Relaxed surfaces of Pd4Ge (P-1)

Miller indices refer to the conventional cell with roughly a = 5.3 Å, b = 5.3 Å, c = 6.6 Å, alpha = 66.8°, beta = 78.0°, gamma = 62.9°. A slab's termination, or an adsorbate's site, needn't be the most stable one. Unless it was free, the lattice is the bulk crystal's, which may come from another functional.

A (221) slab with O added as an adsorbate (16 Ge, 1 O and 64 Pd atoms), relaxed in RPBE with the first 40 atoms held:
81
Lattice="11.206 0 0 -0.3425 12.2529 0 0 0 21.8621" pbc="T T F"
Pd 0.927 2.004 6.21
Pd 6.53 2.004 6.21
Pd 2.969 4.057 6.232
Pd 8.572 4.057 6.232
Pd 4.648 6.52 6.195
Pd 10.251 6.52 6.195
Pd 0.401 9.163 6.163
Pd 6.004 9.163 6.163
Pd 1.819 11.69 6.185
Pd 7.422 11.69 6.185
Ge 3.545 1.59 6.292
Ge 9.148 1.59 6.292
Ge 0.41 4.439 6.26
Ge 6.013 4.439 6.26
Pd 1.846 6.723 6.272
Pd 7.449 6.723 6.272
Pd 4.653 11.692 6.262
Pd 10.256 11.692 6.262
Pd 3.218 9.179 6.65
Pd 8.821 9.179 6.65
Pd 4.729 3.009 8.173
Pd 10.332 3.009 8.173
Pd 3.327 0.441 8.502
Pd 8.93 0.441 8.502
Pd 0.537 5.492 8.488
Pd 6.14 5.492 8.488
Ge 2.05 7.789 8.545
Ge 7.653 7.789 8.545
Pd 1.32 10.25 8.548
Pd 6.923 10.25 8.548
Ge 4.352 10.512 8.509
Ge 9.955 10.512 8.509
Pd 0.557 0.582 8.585
Pd 6.16 0.582 8.585
Pd 3.376 5.599 8.569
Pd 8.979 5.599 8.569
Pd 5.078 8.063 8.561
Pd 10.681 8.063 8.561
Pd 1.961 3.05 8.892
Pd 7.564 3.05 8.892
Pd 3.192 9.086 10.442
Pd 8.777 9.106 10.453
Ge 0.817 1.637 10.845
Pd 3.79 1.896 10.791
Pd 9.473 1.88 10.789
Pd 5.65 4.04 10.775
Pd 0.062 4.081 10.798
Ge 8.676 4.336 10.806
Ge 3.074 4.364 10.796
Pd 7.364 6.53 10.804
Pd 1.777 6.562 10.827
Pd 10.196 11.54 10.797
Pd 4.573 11.559 10.781
Pd 7.423 11.719 10.841
Ge 6.333 1.584 10.894
Pd 4.611 6.675 10.91
Pd 10.196 6.67 10.909
Pd 1.81 11.692 10.852
Pd 0.436 9.114 11.093
Pd 6.018 9.174 11.288
Pd 1.958 2.933 12.724
Pd 7.58 2.853 12.684
Pd 3.389 5.326 13.043
Ge 7.427 10.502 13.024
Ge 1.437 10.558 13.042
Pd 6.136 0.295 13.126
Pd 0.529 0.483 13.113
Pd 3.338 0.452 13.132
Pd 9.016 5.332 13.08
Ge 5.351 7.55 13.107
Pd 7.942 8.032 13.117
Pd 3.907 10.142 13.11
Pd 8.995 0.412 13.165
Pd 4.805 2.851 13.188
Pd 10.388 2.926 13.196
Pd 6.252 5.328 13.173
Pd 0.588 5.458 13.183
Ge 10.566 7.616 13.169
Pd 10.002 10.069 13.206
Pd 1.864 8.076 13.293
O 4.098 8.245 14.169

A (221) slab (16 Ge and 64 Pd atoms), relaxed in RPBE with the first 40 atoms held:
80
Lattice="11.206 0 0 -0.3425 12.2529 0 0 0 21.8621" pbc="T T F"
Pd 0.927 2.004 6.21
Pd 6.53 2.004 6.21
Pd 2.969 4.057 6.232
Pd 8.572 4.057 6.232
Pd 4.648 6.52 6.195
Pd 10.251 6.52 6.195
Pd 0.401 9.163 6.163
Pd 6.004 9.163 6.163
Pd 1.819 11.69 6.185
Pd 7.422 11.69 6.185
Ge 3.545 1.59 6.292
Ge 9.148 1.59 6.292
Ge 0.41 4.439 6.26
Ge 6.013 4.439 6.26
Pd 1.846 6.723 6.272
Pd 7.449 6.723 6.272
Pd 4.653 11.692 6.262
Pd 10.256 11.692 6.262
Pd 3.218 9.179 6.65
Pd 8.821 9.179 6.65
Pd 4.729 3.009 8.173
Pd 10.332 3.009 8.173
Pd 3.327 0.441 8.502
Pd 8.93 0.441 8.502
Pd 0.537 5.492 8.488
Pd 6.14 5.492 8.488
Ge 2.05 7.789 8.545
Ge 7.653 7.789 8.545
Pd 1.32 10.25 8.548
Pd 6.923 10.25 8.548
Ge 4.352 10.512 8.509
Ge 9.955 10.512 8.509
Pd 0.557 0.582 8.585
Pd 6.16 0.582 8.585
Pd 3.376 5.599 8.569
Pd 8.979 5.599 8.569
Pd 5.078 8.063 8.561
Pd 10.681 8.063 8.561
Pd 1.961 3.05 8.892
Pd 7.564 3.05 8.892
Pd 3.179 9.108 10.453
Pd 8.795 9.064 10.471
Ge 6.426 1.632 10.836
Pd 3.852 1.879 10.804
Pd 9.424 1.888 10.802
Pd 0.096 4.071 10.821
Pd 5.653 4.076 10.791
Ge 3.08 4.334 10.805
Ge 8.721 4.353 10.81
Pd 1.776 6.541 10.784
Pd 7.371 6.527 10.805
Pd 4.602 11.549 10.793
Pd 10.204 11.54 10.777
Pd 1.828 11.702 10.85
Ge 0.763 1.596 10.884
Pd 10.223 6.626 10.853
Pd 4.599 6.665 10.904
Pd 7.435 11.683 10.872
Pd 6.031 9.125 11.102
Pd 0.425 9.114 11.31
Pd 1.947 2.907 12.703
Pd 7.548 2.967 12.701
Ge 1.777 10.502 13.038
Pd 0.527 0.343 13.12
Pd 6.134 0.5 13.099
Pd 3.316 5.367 13.072
Pd 8.915 5.413 13.096
Ge 4.92 7.672 13.149
Ge 10.182 7.693 13.067
Pd 2.424 8.063 13.063
Pd 9.647 10.112 13.113
Ge 7.116 10.566 13.093
Pd 3.381 0.415 13.168
Pd 8.95 0.46 13.167
Pd 10.372 2.948 13.191
Pd 4.759 2.955 13.196
Pd 6.115 5.509 13.174
Pd 0.51 5.72 13.158
Pd 7.589 8.067 13.196
Pd 4.446 10.135 13.234

A (1-11) slab with H added as an adsorbate (8 Ge, 1 H and 32 Pd atoms), relaxed in RPBE with the first 20 atoms held:
41
Lattice="7.6644 0 0 2.6667 8.7768 0 0 0 21.7427" pbc="T T F"
Pd 1.687 2.956 5.958
Pd 3.056 7.505 5.962
Pd 4.326 1.724 6.131
Pd 6.329 3.985 6.133
Pd 5.925 7.024 6.094
Ge 8.142 8.235 6.063
Pd 7.146 1.336 6.305
Pd 8.579 5.708 6.262
Ge 2.05 0.541 6.37
Pd 3.693 4.827 6.387
Pd 8.025 3.55 8.272
Ge 5.26 4.313 8.336
Pd 9.18 7.826 8.308
Pd 3.641 0.022 8.365
Pd 3.131 2.886 8.447
Pd 4.223 6.785 8.417
Ge 2.068 5.342 8.519
Pd 6.983 6.106 8.57
Pd 0.974 0.881 8.719
Pd 5.811 1.825 8.671
Pd 3.619 4.896 10.504
Pd 6.45 3.944 10.571
Ge 2.542 0.42 10.699
Pd 7.929 8.433 10.664
Pd 1.453 2.849 10.83
Pd 3.045 7.789 10.816
Ge 6.978 1.453 10.908
Pd 8.612 5.743 10.879
Pd 5.742 6.714 10.949
Pd 4.23 2.229 10.961
Ge 2.536 5.211 12.844
Pd 0.875 0.973 12.909
Pd 5.111 4.471 12.917
Pd 3.666 0.071 12.96
Pd 5.897 1.827 13.109
Pd 7.926 4.068 13.123
Ge 6.796 6.337 13.191
Pd 9.027 7.548 13.152
Pd 2.925 2.817 13.293
Pd 4.174 7.038 13.305
H 3.008 8.322 13.884

A (1-11) slab with H added as an adsorbate (8 Ge, 1 H and 32 Pd atoms), relaxed in RPBE with the first 20 atoms held:
41
Lattice="7.6644 0 0 2.6667 8.7768 0 0 0 21.7427" pbc="T T F"
Pd 1.687 2.956 5.958
Pd 3.056 7.505 5.962
Pd 4.326 1.724 6.131
Pd 6.329 3.985 6.133
Pd 5.925 7.024 6.094
Ge 8.142 8.235 6.063
Pd 7.146 1.336 6.305
Pd 8.579 5.708 6.262
Ge 2.05 0.541 6.37
Pd 3.693 4.827 6.387
Pd 8.025 3.55 8.272
Ge 5.26 4.313 8.336
Pd 9.18 7.826 8.308
Pd 3.641 0.022 8.365
Pd 3.131 2.886 8.447
Pd 4.223 6.785 8.417
Ge 2.068 5.342 8.519
Pd 6.983 6.106 8.57
Pd 0.974 0.881 8.719
Pd 5.811 1.825 8.671
Pd 3.621 4.901 10.52
Pd 6.448 3.961 10.568
Ge 2.524 0.439 10.71
Pd 7.937 8.436 10.673
Pd 1.464 2.88 10.798
Pd 3.032 7.773 10.815
Ge 6.963 1.47 10.931
Pd 8.616 5.749 10.881
Pd 5.741 6.738 10.942
Pd 4.245 2.227 10.976
Pd 0.862 0.939 12.846
Pd 5.116 4.428 12.95
Ge 2.538 5.204 12.863
Pd 3.661 0.025 13.003
Pd 7.939 4.004 13.103
Pd 8.993 7.492 13.146
Pd 5.915 1.773 13.214
Ge 6.783 6.279 13.18
Pd 2.922 2.762 13.327
Pd 4.176 7.029 13.264
H 4.216 1.574 13.88

A (1-11) slab with H added as an adsorbate (8 Ge, 1 H and 32 Pd atoms), relaxed in RPBE with the first 20 atoms held:
41
Lattice="7.6644 0 0 2.6667 8.7768 0 0 0 21.7427" pbc="T T F"
Pd 1.687 2.956 5.958
Pd 3.056 7.505 5.962
Pd 4.326 1.724 6.131
Pd 6.329 3.985 6.133
Pd 5.925 7.024 6.094
Ge 8.142 8.235 6.063
Pd 7.146 1.336 6.305
Pd 8.579 5.708 6.262
Ge 2.05 0.541 6.37
Pd 3.693 4.827 6.387
Pd 8.025 3.55 8.272
Ge 5.26 4.313 8.336
Pd 9.18 7.826 8.308
Pd 3.641 0.022 8.365
Pd 3.131 2.886 8.447
Pd 4.223 6.785 8.417
Ge 2.068 5.342 8.519
Pd 6.983 6.106 8.57
Pd 0.974 0.881 8.719
Pd 5.811 1.825 8.671
Pd 3.609 4.903 10.512
Pd 6.445 3.949 10.569
Ge 2.538 0.418 10.705
Pd 7.925 8.444 10.673
Pd 1.457 2.867 10.788
Pd 3.032 7.797 10.845
Ge 6.975 1.465 10.907
Pd 8.606 5.754 10.882
Pd 5.732 6.713 10.94
Pd 4.224 2.232 10.97
Pd 0.849 0.933 12.902
Pd 5.09 4.418 12.916
Ge 2.532 5.23 12.852
Pd 3.649 0.047 12.973
Pd 5.873 1.76 13.112
Pd 7.918 4 13.128
Ge 6.762 6.3 13.189
Pd 8.975 7.51 13.151
Pd 2.882 2.811 13.313
Pd 4.185 7.028 13.292
H 1.178 2.463 13.847

A (221) slab with H added as an adsorbate (8 Ge, 1 H and 32 Pd atoms), relaxed in RPBE with the first 20 atoms held:
41
Lattice="5.603 0 0 -0.3425 12.2529 0 0 0 21.8621" pbc="T T F"
Pd 0.927 2.004 6.21
Pd 2.969 4.057 6.232
Pd 4.648 6.52 6.195
Pd 0.401 9.163 6.163
Pd 1.819 11.69 6.185
Ge 3.545 1.59 6.292
Ge 0.41 4.439 6.26
Pd 1.846 6.723 6.272
Pd 4.653 11.692 6.262
Pd 3.218 9.179 6.65
Pd 4.729 3.009 8.173
Pd 3.327 0.441 8.502
Pd 0.537 5.492 8.488
Ge 2.05 7.789 8.545
Pd 1.32 10.25 8.548
Ge 4.352 10.512 8.509
Pd 0.557 0.582 8.585
Pd 3.376 5.599 8.569
Pd 5.078 8.063 8.561
Pd 1.961 3.05 8.892
Pd 3.179 9.094 10.48
Ge 0.797 1.641 10.842
Pd 3.837 1.89 10.805
Pd 0.068 4.091 10.813
Ge 3.096 4.351 10.809
Pd 1.767 6.537 10.792
Pd 4.58 11.551 10.779
Pd 4.608 6.657 10.873
Pd 1.801 11.708 10.868
Pd 0.42 9.131 11.188
Pd 1.936 2.962 12.701
Pd 0.536 0.403 13.112
Pd 3.331 5.394 13.081
Ge 4.745 7.673 13.113
Pd 2.185 8.051 13.131
Ge 1.641 10.501 13.056
Pd 3.331 0.445 13.193
Pd 4.763 2.952 13.235
Pd 0.524 5.604 13.177
Pd 4.236 10.107 13.166
H 4.749 1.283 13.97

A (221) slab with H added as an adsorbate (8 Ge, 1 H and 32 Pd atoms), relaxed in RPBE with the first 20 atoms held:
41
Lattice="5.603 0 0 -0.3425 12.2529 0 0 0 21.8621" pbc="T T F"
Pd 0.927 2.004 6.21
Pd 2.969 4.057 6.232
Pd 4.648 6.52 6.195
Pd 0.401 9.163 6.163
Pd 1.819 11.69 6.185
Ge 3.545 1.59 6.292
Ge 0.41 4.439 6.26
Pd 1.846 6.723 6.272
Pd 4.653 11.692 6.262
Pd 3.218 9.179 6.65
Pd 4.729 3.009 8.173
Pd 3.327 0.441 8.502
Pd 0.537 5.492 8.488
Ge 2.05 7.789 8.545
Pd 1.32 10.25 8.548
Ge 4.352 10.512 8.509
Pd 0.557 0.582 8.585
Pd 3.376 5.599 8.569
Pd 5.078 8.063 8.561
Pd 1.961 3.05 8.892
Pd 3.183 9.089 10.487
Pd 3.822 1.883 10.809
Pd 0.045 4.072 10.8
Ge 3.083 4.353 10.807
Pd 1.779 6.554 10.798
Pd 4.589 11.551 10.777
Ge 0.792 1.62 10.858
Pd 4.616 6.644 10.857
Pd 1.817 11.699 10.856
Pd 0.428 9.128 11.206
Pd 1.936 2.956 12.7
Pd 0.507 0.423 13.106
Pd 3.364 5.41 13.129
Ge 4.739 7.701 13.072
Ge 1.633 10.536 13.058
Pd 3.342 0.442 13.169
Pd 4.752 2.956 13.192
Pd 0.531 5.608 13.189
Pd 2.173 8.048 13.233
Pd 4.219 10.128 13.161
H 1.977 6.268 13.955

A (221) slab with H added as an adsorbate (8 Ge, 1 H and 32 Pd atoms), relaxed in RPBE with the first 20 atoms held:
41
Lattice="5.603 0 0 -0.3425 12.2529 0 0 0 21.8621" pbc="T T F"
Pd 0.927 2.004 6.21
Pd 2.969 4.057 6.232
Pd 4.648 6.52 6.195
Pd 0.401 9.163 6.163
Pd 1.819 11.69 6.185
Ge 3.545 1.59 6.292
Ge 0.41 4.439 6.26
Pd 1.846 6.723 6.272
Pd 4.653 11.692 6.262
Pd 3.218 9.179 6.65
Pd 4.729 3.009 8.173
Pd 3.327 0.441 8.502
Pd 0.537 5.492 8.488
Ge 2.05 7.789 8.545
Pd 1.32 10.25 8.548
Ge 4.352 10.512 8.509
Pd 0.557 0.582 8.585
Pd 3.376 5.599 8.569
Pd 5.078 8.063 8.561
Pd 1.961 3.05 8.892
Pd 3.18 9.1 10.474
Ge 0.779 1.63 10.835
Pd 3.766 1.913 10.834
Pd 0.063 4.068 10.819
Ge 3.089 4.372 10.819
Pd 1.758 6.553 10.796
Pd 4.562 11.588 10.791
Pd 4.604 6.646 10.872
Pd 1.795 11.698 10.869
Pd 0.407 9.143 11.184
Pd 1.905 2.957 12.784
Pd 0.491 0.484 13.128
Pd 3.278 5.425 13.091
Ge 4.723 7.709 13.091
Pd 2.166 8.096 13.135
Ge 1.586 10.553 13.081
Pd 3.32 0.432 13.191
Pd 0.483 5.635 13.182
Pd 4.231 10.146 13.164
Pd 4.698 2.998 13.276
H 0.565 2.206 13.883
